Relaxed structures from a DFT study of these cases:
- MoO2Cl2 adsorbed on a full inhibitor layer of hexanethiol (bound by HexSH → C6H13* + S* + ½ H2; 2.6 per nm²) on bare Mo(110)
- the reaction MoO2Cl2 → MoOCl2* + O* at a full inhibitor layer of hexanethiol (bound by HexSH → C6H13* + S* + ½ H2; 2.6 per nm²) on bare Mo(110)
- the reaction MoO2Cl2 → MoO2Cl* + Cl* at a full inhibitor layer of hexanethiol (bound by HexSH → C6H13* + S* + ½ H2; 2.6 per nm²) on bare Mo(110)
- the reaction [S]* + MoO2Cl2 → Cl* + [S]MoO2Cl* at a full inhibitor layer of hexanethiol (bound by HexSH → C6H13* + S* + ½ H2; 2.6 per nm²) on bare Mo(110)
- MoO2Cl2 adsorbed on a full inhibitor layer of hexanethiol (bound by HexSH → C6H13* + S* + ½ H2; 2.6 per nm²), less one molecule per cell, on bare Mo(110)
- the reaction MoO2Cl2 → MoO2Cl* + Cl* at a full inhibitor layer of hexanethiol (bound by HexSH → C6H13* + S* + ½ H2; 2.6 per nm²), less one molecule per cell, on bare Mo(110)

They can include metastable forms and reference structures, such as a clean host or a free molecule. Learned potentials proposed many of the starting structures, and made any amorphous part.

A slab (C24Cl2H52Mo89O2S4), relaxed in r2SCAN+rVV10 with the first 44 atoms held:
173
Lattice="12.9631 0 0 -6.1003 11.8623 0 0 0 27.5" pbc="T T F"
Mo 6.482 0 6
Mo 9.15 0.539 6
Mo 11.819 1.078 6
Mo 1.525 1.618 6
Mo 4.194 2.157 6
Mo 6.863 2.696 6
Mo 9.532 3.235 6
Mo -0.762 3.774 6
Mo 1.906 4.314 6
Mo 4.575 4.853 6
Mo 7.244 5.392 6
Mo -3.05 5.931 6
Mo -0.381 6.47 6
Mo 2.288 7.01 6
Mo 4.957 7.549 6
Mo 7.625 8.088 6
Mo -2.669 8.627 6
Mo 0 9.166 6
Mo 2.669 9.706 6
Mo 5.338 10.245 6
Mo -4.957 10.784 6
Mo -2.288 11.323 6
Mo 0 0 8.223
Mo 2.669 0.539 8.223
Mo 5.338 1.078 8.223
Mo 8.007 1.618 8.223
Mo 10.676 2.157 8.223
Mo 0.381 2.696 8.223
Mo 3.05 3.235 8.223
Mo 5.719 3.774 8.223
Mo 8.388 4.314 8.223
Mo -1.906 4.853 8.223
Mo 0.763 5.392 8.223
Mo 3.431 5.931 8.223
Mo 6.1 6.47 8.223
Mo 8.769 7.01 8.223
Mo -1.525 7.549 8.223
Mo 1.144 8.088 8.223
Mo 3.813 8.627 8.223
Mo 6.482 9.166 8.223
Mo -3.813 9.706 8.223
Mo -1.144 10.245 8.223
Mo 1.525 10.784 8.223
Mo 4.194 11.323 8.223
Mo 11.839 1.101 10.414
Mo 4.197 2.154 10.436
Mo 6.921 2.672 10.424
Mo 9.548 3.227 10.441
Mo 4.604 4.831 10.408
Mo 2.269 7.018 10.413
Mo 4.943 7.533 10.446
Mo -0.051 9.197 10.407
Mo -4.97 10.797 10.444
Mo 0.362 11.855 10.433
Mo 9.156 0.525 10.465
Mo 1.523 1.64 10.475
Mo -0.733 3.787 10.503
Mo 1.925 4.306 10.5
Mo 7.247 5.394 10.496
Mo -3.043 5.937 10.508
Mo -0.364 6.465 10.451
Mo 7.598 8.097 10.492
Mo -2.667 8.637 10.485
Mo 2.665 9.705 10.477
Mo 5.327 10.216 10.488
Mo -2.322 11.332 10.464
Mo 5.662 3.671 12.513
Mo 1.081 8.111 12.501
Mo 2.732 0.539 12.595
Mo 5.368 1.118 12.553
Mo 8.014 1.618 12.641
Mo 10.66 2.171 12.616
Mo -1.931 4.831 12.608
Mo 3.451 5.958 12.58
Mo 8.769 6.987 12.646
Mo 1.535 10.771 12.621
Mo 4.261 11.402 12.576
Mo -6.072 11.853 12.585
Mo 0.394 2.675 12.685
Mo 3.054 3.262 12.672
Mo 6.062 6.427 12.708
Mo -1.473 7.609 12.672
Mo 3.782 8.594 12.733
Mo 6.428 9.159 12.667
Mo -3.889 9.742 12.673
Mo -1.094 10.297 12.684
Mo 8.498 4.242 12.77
Mo 0.82 5.444 12.795
O 7.67 5.788 13.884
S 4.767 4.908 14.346
S 2.199 7.091 14.333
C 4.479 0.094 14.399
C 9.006 2.505 14.426
S 3.148 10.307 14.359
C 7.342 10.354 14.407
C 1.478 3.6 14.468
S -3.022 8.229 14.473
H -0.112 2.031 14.635
Cl -0.897 5.827 14.613
H 3.412 0.254 14.704
H 4.982 1.054 14.695
H 10.094 2.307 14.673
H 2.51 3.245 14.732
H 5.794 8.787 14.681
H -0.926 9.841 14.713
H -4.561 10.401 14.737
H 6.941 11.379 14.658
H 7.663 0.813 14.83
H 8.929 3.577 14.754
H 1.479 4.631 14.86
C -1.021 10.838 15.246
C 0.488 2.77 15.27
Mo 9.061 6.16 15.287
C 6.624 9.313 15.255
C 8.143 1.669 15.373
H 7.326 8.521 15.506
H 0.018 11.092 15.471
H 7.309 2.284 15.724
H -0.28 3.423 15.691
H 1.774 1.162 15.872
H 4.711 7.413 15.964
H 9.845 0.624 16.159
O 7.815 6.653 16.312
H -2.802 10.278 16.332
H 5.173 10.518 16.309
C 1.162 1.933 16.356
C 8.934 1.096 16.547
H -0.983 8.484 16.499
C 5.991 9.829 16.548
C -1.748 10.492 16.544
H 3.53 8.499 16.664
H 12.485 0.616 16.776
Cl 10.146 4.775 16.834
H 1.834 11.072 16.762
H 1.86 2.581 16.898
C 4.388 7.863 16.91
H 6.761 10.41 17.064
H 9.258 1.937 17.17
C -1.099 9.295 17.23
H -1.729 11.371 17.2
C 0.188 1.284 17.33
C 8.173 0.081 17.385
H 3.15 6.155 17.416
H 11.539 2.703 17.483
C 5.508 8.72 17.481
H -0.083 9.566 17.54
H 7.215 0.503 17.718
H 6.356 8.079 17.739
C 3.959 6.747 17.851
H 0.763 0.65 18.015
C -0.671 2.258 18.136
H 0.561 4.055 18.106
H 4.795 6.074 18.057
H -2.882 8.474 18.099
H 3.879 11.188 18.258
H -1.059 6.762 18.358
C -1.877 8.766 18.426
H 5.166 9.179 18.417
C 2.876 11.477 18.594
H 2.154 9.436 18.662
C 0.107 3.369 18.827
H 3.608 7.148 18.807
H 11.733 1.681 18.879
C -1.181 7.577 19.076
H -2.012 9.569 19.16
H 9.116 0.456 19.281
C 2.229 10.306 19.321
H -0.188 7.857 19.437
H 0.909 2.968 19.453
H -0.55 3.965 19.462
H 1.219 10.558 19.654
H -1.751 7.19 19.921
H 2.805 10.008 20.199

A slab (C24Cl2H52Mo89O2S4), relaxed in r2SCAN+rVV10 with the first 44 atoms held:
173
Lattice="12.9631 0 0 -6.1003 11.8623 0 0 0 27.5" pbc="T T F"
Mo 6.482 0 6
Mo 9.15 0.539 6
Mo 11.819 1.078 6
Mo 1.525 1.618 6
Mo 4.194 2.157 6
Mo 6.863 2.696 6
Mo 9.532 3.235 6
Mo -0.762 3.774 6
Mo 1.906 4.314 6
Mo 4.575 4.853 6
Mo 7.244 5.392 6
Mo -3.05 5.931 6
Mo -0.381 6.47 6
Mo 2.288 7.01 6
Mo 4.957 7.549 6
Mo 7.625 8.088 6
Mo -2.669 8.627 6
Mo 0 9.166 6
Mo 2.669 9.706 6
Mo 5.338 10.245 6
Mo -4.957 10.784 6
Mo -2.288 11.323 6
Mo 0 0 8.223
Mo 2.669 0.539 8.223
Mo 5.338 1.078 8.223
Mo 8.007 1.618 8.223
Mo 10.676 2.157 8.223
Mo 0.381 2.696 8.223
Mo 3.05 3.235 8.223
Mo 5.719 3.774 8.223
Mo 8.388 4.314 8.223
Mo -1.906 4.853 8.223
Mo 0.763 5.392 8.223
Mo 3.431 5.931 8.223
Mo 6.1 6.47 8.223
Mo 8.769 7.01 8.223
Mo -1.525 7.549 8.223
Mo 1.144 8.088 8.223
Mo 3.813 8.627 8.223
Mo 6.482 9.166 8.223
Mo -3.813 9.706 8.223
Mo -1.144 10.245 8.223
Mo 1.525 10.784 8.223
Mo 4.194 11.323 8.223
Mo 6.466 0.006 10.432
Mo 11.817 1.072 10.44
Mo 1.529 1.645 10.45
Mo 4.192 2.16 10.441
Mo 6.91 2.671 10.426
Mo 9.546 3.207 10.415
Mo 4.6 4.837 10.423
Mo 2.265 7.019 10.434
Mo -0.045 9.2 10.41
Mo -4.983 10.801 10.43
Mo 9.142 0.53 10.473
Mo -0.731 3.79 10.492
Mo 1.92 4.332 10.492
Mo 7.247 5.367 10.47
Mo -3.042 5.919 10.457
Mo -0.388 6.487 10.482
Mo 4.946 7.534 10.466
Mo 7.604 8.066 10.484
Mo -2.669 8.653 10.46
Mo 2.674 9.717 10.498
Mo 5.319 10.22 10.512
Mo -2.311 11.338 10.452
Mo 5.349 1.116 12.541
Mo 1.079 8.098 12.529
Mo 0.085 0.049 12.583
Mo 2.688 0.491 12.619
Mo 10.685 2.197 12.617
Mo 0.383 2.687 12.636
Mo 3.019 3.246 12.645
Mo 5.633 3.699 12.553
Mo -1.944 4.805 12.552
Mo 3.463 5.94 12.625
Mo 8.78 7.019 12.57
Mo -3.825 9.729 12.578
Mo 1.522 10.762 12.609
Mo 8.05 1.639 12.681
Mo 8.413 4.266 12.669
Mo -1.505 7.588 12.687
Mo 6.404 9.113 12.711
Mo -1.096 10.272 12.69
Mo 4.348 11.335 12.722
Mo 0.798 5.427 12.847
Mo 6.085 6.474 12.788
Mo 3.765 8.551 12.769
O 7.771 5.756 13.887
C 4.418 0.105 14.358
C 1.429 3.555 14.449
S 4.851 5.015 14.408
S 2.176 7.058 14.366
S 2.984 10.23 14.372
C 6.045 10.925 14.404
H 7.445 1.038 14.493
C 9.066 2.583 14.467
S -3.425 8.39 14.518
H 6.426 9.841 14.543
H 7.057 11.481 14.474
H 3.341 0.306 14.644
H 2.514 3.28 14.64
Cl -1.072 5.855 14.591
H 4.939 1.055 14.665
H 10.146 2.385 14.715
H 1.469 4.646 14.705
H 8.897 3.62 14.825
H -1.137 9.827 14.766
Mo 7.414 7.371 15.095
C 8.156 1.625 15.206
C -1.181 10.846 15.266
H -0.14 11.042 15.543
H 8.726 0.801 15.645
H 0.64 1.856 15.557
C 0.709 2.943 15.667
H -0.317 3.323 15.713
H 11.076 0.273 15.836
H 6.764 3.16 15.776
C 5.51 11.18 15.822
O 6.245 8.14 16.038
H 4.788 10.4 16.071
C 7.228 2.274 16.226
H -3.081 10.509 16.207
H 6.41 1.583 16.469
C -2.037 10.634 16.515
Cl 8.598 6.066 16.689
H -1.487 8.564 16.695
H 7.276 10.328 16.712
H 0.36 0.221 16.768
H 2.465 2.858 16.894
C 6.612 11.181 16.882
C 1.464 3.303 16.95
H 1.617 4.39 16.973
H -1.997 11.554 17.112
H 8.798 3.32 17.26
C -1.602 9.437 17.349
C 7.959 2.66 17.505
H -0.614 9.628 17.786
H 8.388 1.762 17.968
H 6.582 4.224 18.001
H -3.574 8.891 17.984
H 4.046 11.824 18.004
H 0.64 1.781 18.233
C 0.768 2.869 18.232
H 11.321 1.235 18.256
H -0.24 3.3 18.251
C 6.053 11.103 18.302
C -2.602 9.096 18.447
C 7.046 3.367 18.499
H 5.685 10.086 18.479
C 11.03 0.233 18.592
H -2.063 7.012 18.63
H 6.233 2.69 18.787
H 3.573 2.942 18.85
H 6.87 11.261 19.016
H -2.742 9.968 19.098
C -2.173 7.891 19.27
C 1.519 3.278 19.498
H 1.632 4.368 19.514
H 8.578 4.55 19.461
H 2.799 1.529 19.574
C 2.886 2.618 19.634
C 7.793 3.841 19.737
H -1.216 8.071 19.766
H -2.91 7.649 20.038
C 10.66 0.275 20.067
H 9.832 0.962 20.255
H 8.263 3.005 20.26
H 0.905 3.021 20.367
H 7.125 4.341 20.44
H 4.262 11.148 20.423
H 3.35 2.862 20.591
H 11.508 0.602 20.673

A slab (C24H52Mo88S4), relaxed in r2SCAN+rVV10 with the first 44 atoms held:
168
Lattice="12.9631 0 0 -6.1003 11.8623 0 0 0 27.5" pbc="T T F"
Mo 6.482 0 6
Mo 9.15 0.539 6
Mo 11.819 1.078 6
Mo 1.525 1.618 6
Mo 4.194 2.157 6
Mo 6.863 2.696 6
Mo 9.532 3.235 6
Mo -0.762 3.774 6
Mo 1.906 4.314 6
Mo 4.575 4.853 6
Mo 7.244 5.392 6
Mo -3.05 5.931 6
Mo -0.381 6.47 6
Mo 2.288 7.01 6
Mo 4.957 7.549 6
Mo 7.625 8.088 6
Mo -2.669 8.627 6
Mo 0 9.166 6
Mo 2.669 9.706 6
Mo 5.338 10.245 6
Mo -4.957 10.784 6
Mo -2.288 11.323 6
Mo 0 0 8.223
Mo 2.669 0.539 8.223
Mo 5.338 1.078 8.223
Mo 8.007 1.618 8.223
Mo 10.676 2.157 8.223
Mo 0.381 2.696 8.223
Mo 3.05 3.235 8.223
Mo 5.719 3.774 8.223
Mo 8.388 4.314 8.223
Mo -1.906 4.853 8.223
Mo 0.763 5.392 8.223
Mo 3.431 5.931 8.223
Mo 6.1 6.47 8.223
Mo 8.769 7.01 8.223
Mo -1.525 7.549 8.223
Mo 1.144 8.088 8.223
Mo 3.813 8.627 8.223
Mo 6.482 9.166 8.223
Mo -3.813 9.706 8.223
Mo -1.144 10.245 8.223
Mo 1.525 10.784 8.223
Mo 4.194 11.323 8.223
Mo 6.462 0.003 10.438
Mo 11.824 1.077 10.448
Mo 1.526 1.636 10.441
Mo 4.201 2.154 10.447
Mo 6.903 2.674 10.425
Mo 9.54 3.232 10.446
Mo 4.603 4.831 10.436
Mo 7.24 5.379 10.449
Mo -0.363 6.474 10.423
Mo 2.27 7.016 10.437
Mo -0.041 9.193 10.412
Mo -4.975 10.799 10.438
Mo 9.146 0.537 10.483
Mo -0.744 3.785 10.479
Mo 1.92 4.321 10.499
Mo -3.038 5.934 10.46
Mo 4.949 7.527 10.47
Mo 7.617 8.077 10.454
Mo -2.677 8.635 10.488
Mo 2.672 9.71 10.504
Mo 5.318 10.221 10.504
Mo -2.31 11.325 10.466
Mo 5.36 1.15 12.545
Mo 0.076 0.03 12.592
Mo 2.679 0.463 12.618
Mo 10.696 2.193 12.625
Mo 3 3.227 12.62
Mo 5.68 3.758 12.594
Mo 8.453 4.299 12.588
Mo -1.84 4.895 12.57
Mo 3.474 5.935 12.639
Mo 8.713 6.922 12.635
Mo -1.523 7.551 12.632
Mo 1.034 8.067 12.551
Mo 6.401 9.135 12.63
Mo -3.842 9.681 12.606
Mo 1.5 10.764 12.613
Mo 8.039 1.622 12.67
Mo 0.39 2.687 12.66
Mo 0.791 5.39 12.741
Mo 6.128 6.507 12.659
Mo -1.07 10.308 12.728
Mo 4.316 11.348 12.73
Mo 3.728 8.581 12.757
C 4.409 0.097 14.347
C 9.057 2.716 14.361
S 5.026 5.2 14.404
S 2.122 6.992 14.366
S -3.127 8.15 14.363
S 2.972 10.247 14.393
C 6.166 10.82 14.443
C 1.401 3.574 14.461
H -5.772 11.332 14.497
H 3.337 0.331 14.629
H 4.948 1.049 14.625
H 7.522 1.116 14.601
H 10.144 2.601 14.649
H 2.535 3.524 14.577
H 8.837 3.792 14.628
H 6.481 9.727 14.587
H 1.231 4.656 14.712
H -1.05 9.853 14.806
C 8.205 1.801 15.228
C -1.206 10.864 15.296
H 0.8 1.774 15.552
H 6.62 3.19 15.614
H 8.84 1.07 15.738
C 0.916 2.847 15.737
H -0.207 11.118 15.662
H 11.293 0.344 15.761
C 5.58 11.185 15.813
H -0.075 3.229 16.005
H -3.152 10.375 16.046
H 4.734 10.536 16.045
C 7.273 2.525 16.192
C -2.164 10.608 16.457
H 2.866 2.607 16.583
H 6.619 1.792 16.681
H -5.538 11.786 16.744
H 8.711 4.029 16.756
H -1.457 8.604 16.77
C 1.917 3.076 16.874
H 2.125 4.152 16.948
H 7.067 10.077 16.908
C 6.612 11.074 16.933
H -2.269 11.543 17.023
C 8.018 3.334 17.247
C -1.713 9.482 17.375
H 6.42 4.74 17.509
H -3.68 8.776 17.841
H 10.334 0.6 17.865
H 11.795 1.562 17.881
H 8.639 2.667 17.86
H -0.794 9.776 17.898
C 7.079 4.135 18.142
H 1.243 1.491 18.174
H 4.283 2.123 18.235
C 1.475 2.561 18.237
C 6.014 11.335 18.316
C 11.277 0.748 18.401
C -2.784 9.093 18.386
H 0.542 3.063 18.52
H 8.439 5.764 18.571
H 5.394 10.482 18.613
H 6.43 3.447 18.694
H -2.068 7.084 18.761
H -3.074 9.977 18.967
H 6.828 11.387 19.049
C 7.831 5.036 19.112
H 3.497 0.852 19.176
C 3.762 1.913 19.171
C 2.518 2.78 19.333
C -2.332 7.982 19.324
H 2.804 3.838 19.351
C 10.986 1.161 19.836
H 8.501 4.456 19.752
H 7.147 5.588 19.759
H 10.36 2.055 19.88
H -1.449 8.284 19.893
H 4.471 2.082 19.984
H -3.114 7.712 20.035
H 2.062 2.569 20.305
H 10.47 0.364 20.377
H 11.913 1.376 20.373

A slab (C24Cl2H52Mo89O2S4), relaxed in r2SCAN+rVV10 with the first 44 atoms held:
173
Lattice="12.9631 0 0 -6.1003 11.8623 0 0 0 27.5" pbc="T T F"
Mo 6.482 0 6
Mo 9.15 0.539 6
Mo 11.819 1.078 6
Mo 1.525 1.618 6
Mo 4.194 2.157 6
Mo 6.863 2.696 6
Mo 9.532 3.235 6
Mo -0.762 3.774 6
Mo 1.906 4.314 6
Mo 4.575 4.853 6
Mo 7.244 5.392 6
Mo -3.05 5.931 6
Mo -0.381 6.47 6
Mo 2.288 7.01 6
Mo 4.957 7.549 6
Mo 7.625 8.088 6
Mo -2.669 8.627 6
Mo 0 9.166 6
Mo 2.669 9.706 6
Mo 5.338 10.245 6
Mo -4.957 10.784 6
Mo -2.288 11.323 6
Mo 0 0 8.223
Mo 2.669 0.539 8.223
Mo 5.338 1.078 8.223
Mo 8.007 1.618 8.223
Mo 10.676 2.157 8.223
Mo 0.381 2.696 8.223
Mo 3.05 3.235 8.223
Mo 5.719 3.774 8.223
Mo 8.388 4.314 8.223
Mo -1.906 4.853 8.223
Mo 0.763 5.392 8.223
Mo 3.431 5.931 8.223
Mo 6.1 6.47 8.223
Mo 8.769 7.01 8.223
Mo -1.525 7.549 8.223
Mo 1.144 8.088 8.223
Mo 3.813 8.627 8.223
Mo 6.482 9.166 8.223
Mo -3.813 9.706 8.223
Mo -1.144 10.245 8.223
Mo 1.525 10.784 8.223
Mo 4.194 11.323 8.223
Mo 6.476 0.017 10.42
Mo 11.845 1.103 10.411
Mo 4.198 2.16 10.444
Mo 6.913 2.663 10.395
Mo 4.601 4.827 10.405
Mo 2.271 7.025 10.422
Mo -0.053 9.185 10.408
Mo -4.977 10.782 10.449
Mo 9.164 0.532 10.466
Mo 1.532 1.632 10.475
Mo 9.544 3.245 10.452
Mo -0.72 3.781 10.499
Mo 1.925 4.317 10.512
Mo 7.242 5.395 10.455
Mo -3.027 5.947 10.476
Mo -0.384 6.467 10.477
Mo 4.946 7.535 10.476
Mo 7.581 8.085 10.487
Mo -2.7 8.625 10.469
Mo 2.669 9.714 10.48
Mo 5.326 10.215 10.501
Mo -2.318 11.325 10.464
Mo 5.373 1.117 12.545
Mo 5.728 3.72 12.511
Mo 1.1 8.115 12.489
Mo 2.721 0.54 12.575
Mo 10.67 2.151 12.608
Mo 8.452 4.251 12.602
Mo -1.894 4.859 12.601
Mo 3.465 5.983 12.594
Mo -1.085 10.359 12.636
Mo 1.539 10.779 12.619
Mo 4.27 11.421 12.596
Mo -6.03 11.823 12.601
Mo 7.998 1.635 12.667
Mo 0.383 2.679 12.683
Mo 3.069 3.26 12.694
Mo 6.089 6.399 12.692
Mo 8.696 6.922 12.678
Mo 6.474 9.183 12.694
Mo -3.86 9.629 12.687
Mo 0.815 5.481 12.787
Mo -1.627 7.604 12.802
Mo 3.732 8.625 12.765
O -2.256 9.253 13.821
S 4.568 4.693 14.331
S 2.272 7.164 14.348
C 4.549 0.032 14.407
C 9.033 2.633 14.374
S 3.113 10.389 14.4
H -0.236 2.057 14.532
C 1.412 3.579 14.488
S -0.889 6.013 14.543
C 7.387 10.313 14.462
H 3.449 0.006 14.649
H 4.813 1.103 14.608
H 7.298 1.264 14.61
H 10.093 2.405 14.68
H 8.942 3.711 14.655
H 5.93 8.677 14.75
H -5.672 11.417 14.668
H 2.408 3.169 14.783
H -4.558 10.066 14.835
H 1.434 4.613 14.867
Cl 7.462 6.272 14.924
Mo -3.089 6.638 15.098
H -0.536 10.064 15.121
C 8.065 1.842 15.245
C 0.334 2.799 15.211
C 6.341 9.588 15.294
H 5.467 10.235 15.387
H -0.452 3.482 15.548
C -0.817 11.061 15.483
H 6.874 3.584 15.563
H 0.132 11.559 15.704
H 8.582 1.038 15.778
H 1.592 1.242 16.022
H 4.769 7.352 15.978
O -3.127 8.062 15.985
C 7.279 2.767 16.171
H 5.365 1.79 16.314
H 12.246 0.465 16.437
C 0.834 1.956 16.377
H -2.508 10.271 16.528
H 7.555 8.376 16.629
Cl 9.974 4.867 16.717
C 6.77 9.131 16.688
H 8.004 3.231 16.845
H 0.537 8.973 16.796
C -1.632 10.885 16.761
C 6.149 2.161 16.981
C 5.003 7.305 17.047
H 4.102 0.004 17.088
C -0.284 1.22 17.106
H 1.346 2.637 17.065
H -1.026 8.242 17.113
H 5.76 6.521 17.158
H 7.22 10.001 17.178
H 11.872 1.929 17.329
H 5.237 4.069 17.334
H 3.344 5.963 17.448
C 5.588 8.633 17.518
H 4.798 9.397 17.507
H 6.502 1.298 17.558
C -0.247 8.868 17.556
H 2.96 7.67 17.653
C 3.739 6.919 17.8
H 3.538 2.331 17.944
C 5.525 3.189 17.92
C -0.84 10.235 17.893
H -0.033 10.909 18.21
H -5.015 11.832 18.205
C 0.185 0.565 18.405
H 0.729 7.191 18.536
H 6.279 3.531 18.637
H 5.903 8.533 18.562
C 4.308 2.645 18.655
H 6.284 11.721 18.746
C 0.327 8.174 18.785
H -1.503 10.127 18.76
H 3.925 6.835 18.874
H 1.275 2.257 19.246
H 1.134 8.761 19.233
H 4.566 1.772 19.262
H 3.867 3.394 19.315
C 0.474 1.567 19.517
H -0.445 8.036 19.546
H -0.414 2.161 19.745
H 0.781 1.058 20.432

A slab (C24Cl2H52Mo89O2S4), relaxed in r2SCAN+rVV10 with the first 44 atoms held:
173
Lattice="12.9631 0 0 -6.1003 11.8623 0 0 0 27.5" pbc="T T F"
Mo 6.482 0 6
Mo 9.15 0.539 6
Mo 11.819 1.078 6
Mo 1.525 1.618 6
Mo 4.194 2.157 6
Mo 6.863 2.696 6
Mo 9.532 3.235 6
Mo -0.762 3.774 6
Mo 1.906 4.314 6
Mo 4.575 4.853 6
Mo 7.244 5.392 6
Mo -3.05 5.931 6
Mo -0.381 6.47 6
Mo 2.288 7.01 6
Mo 4.957 7.549 6
Mo 7.625 8.088 6
Mo -2.669 8.627 6
Mo 0 9.166 6
Mo 2.669 9.706 6
Mo 5.338 10.245 6
Mo -4.957 10.784 6
Mo -2.288 11.323 6
Mo 0 0 8.223
Mo 2.669 0.539 8.223
Mo 5.338 1.078 8.223
Mo 8.007 1.618 8.223
Mo 10.676 2.157 8.223
Mo 0.381 2.696 8.223
Mo 3.05 3.235 8.223
Mo 5.719 3.774 8.223
Mo 8.388 4.314 8.223
Mo -1.906 4.853 8.223
Mo 0.763 5.392 8.223
Mo 3.431 5.931 8.223
Mo 6.1 6.47 8.223
Mo 8.769 7.01 8.223
Mo -1.525 7.549 8.223
Mo 1.144 8.088 8.223
Mo 3.813 8.627 8.223
Mo 6.482 9.166 8.223
Mo -3.813 9.706 8.223
Mo -1.144 10.245 8.223
Mo 1.525 10.784 8.223
Mo 4.194 11.323 8.223
Mo 6.481 0.019 10.417
Mo 11.846 1.099 10.419
Mo 4.194 2.159 10.44
Mo 6.918 2.668 10.404
Mo 4.599 4.824 10.393
Mo 2.267 7.024 10.417
Mo -0.05 9.186 10.407
Mo 9.165 0.532 10.464
Mo 1.523 1.635 10.473
Mo 9.547 3.234 10.452
Mo -0.726 3.784 10.501
Mo 1.919 4.315 10.508
Mo 7.245 5.386 10.465
Mo -3.039 5.94 10.485
Mo -0.386 6.465 10.476
Mo 4.952 7.537 10.467
Mo 7.587 8.088 10.479
Mo -2.694 8.627 10.46
Mo 2.67 9.713 10.477
Mo 5.327 10.219 10.496
Mo -4.979 10.787 10.458
Mo -2.317 11.325 10.461
Mo 5.705 3.702 12.501
Mo 1.102 8.116 12.491
Mo 2.714 0.533 12.579
Mo 5.366 1.121 12.552
Mo 10.671 2.166 12.614
Mo -1.908 4.852 12.607
Mo 3.458 5.978 12.58
Mo 8.724 6.934 12.644
Mo -1.096 10.38 12.622
Mo 1.524 10.771 12.614
Mo 4.275 11.412 12.591
Mo -6.044 11.819 12.617
Mo 8.009 1.641 12.664
Mo 0.381 2.676 12.685
Mo 3.061 3.272 12.684
Mo 8.426 4.266 12.701
Mo 6.066 6.4 12.65
Mo 3.743 8.618 12.75
Mo 6.491 9.165 12.707
Mo -3.848 9.641 12.698
Mo 0.812 5.479 12.79
Mo -1.619 7.613 12.795
O -2.222 9.26 13.822
S 4.598 4.73 14.325
S 2.269 7.149 14.342
C 4.466 0.119 14.417
H 7.386 1.014 14.433
C 9.062 2.518 14.442
S 3.126 10.354 14.373
C 1.419 3.6 14.467
S -0.896 6.009 14.544
C 7.442 10.217 14.483
H 3.339 0.2 14.577
H 4.797 1.182 14.594
H -0.202 2.059 14.576
H 5.893 8.591 14.561
H 10.127 2.24 14.687
H 2.432 3.218 14.751
H 1.43 4.635 14.849
Cl 7.601 5.897 14.758
H -4.456 10.133 14.791
H 7.135 11.252 14.78
H 8.974 3.536 14.856
Mo -3.082 6.665 15.096
C 8.097 1.596 15.158
C 0.384 2.801 15.233
C 6.637 9.181 15.239
H -1.281 10.145 15.541
H 8.624 0.751 15.61
H -0.396 3.471 15.609
H 7.316 8.402 15.583
C -1.12 11.217 15.652
H -0.036 11.368 15.722
H 6.97 3.306 15.818
H 1.631 1.194 15.934
O -3.213 8.088 15.984
H 5.183 10.543 16.034
H 4.198 8.228 16.139
H 6.203 1.779 16.189
C 7.173 2.285 16.157
C 0.971 1.961 16.361
C 5.764 9.684 16.381
H 12.201 0.717 16.612
Cl 9.958 4.9 16.737
C 4.827 8.623 16.947
H -2.849 11.369 16.914
C -1.798 11.685 16.942
H 4.293 0.92 16.977
H 1.608 2.619 16.961
H 6.211 6.961 16.963
C -0.093 1.319 17.238
H 6.437 10.045 17.165
H 3.934 6.019 17.353
H 8.806 2.652 17.511
H -0.572 9.187 17.462
C 7.77 2.302 17.559
H 4.136 9.104 17.649
H -0.715 2.109 17.677
C 5.52 7.461 17.651
H -5.027 11.497 17.902
H 7.799 1.277 17.951
H 6.981 4.215 18.091
C 4.517 6.442 18.176
H -2.166 9.249 18.17
C -1.136 11.137 18.202
C 0.488 0.447 18.35
C -1.141 9.614 18.294
H -0.101 11.502 18.252
H 5.937 2.87 18.529
C 6.983 3.199 18.503
H 6.135 7.845 18.473
H 5.011 5.618 18.693
H 2.274 1.586 18.866
H 3.816 6.907 18.874
H 6.527 11.832 18.889
H -1.647 11.55 19.079
C 1.364 1.209 19.338
C -0.562 9.111 19.609
H -0.574 8.021 19.658
H 0.472 9.441 19.735
H 0.828 2.064 19.758
C 7.561 3.217 19.91
H 8.591 3.582 19.897
H 1.67 0.567 20.165
H 7.567 2.215 20.346
H -1.134 9.49 20.46
H 6.986 3.866 20.573
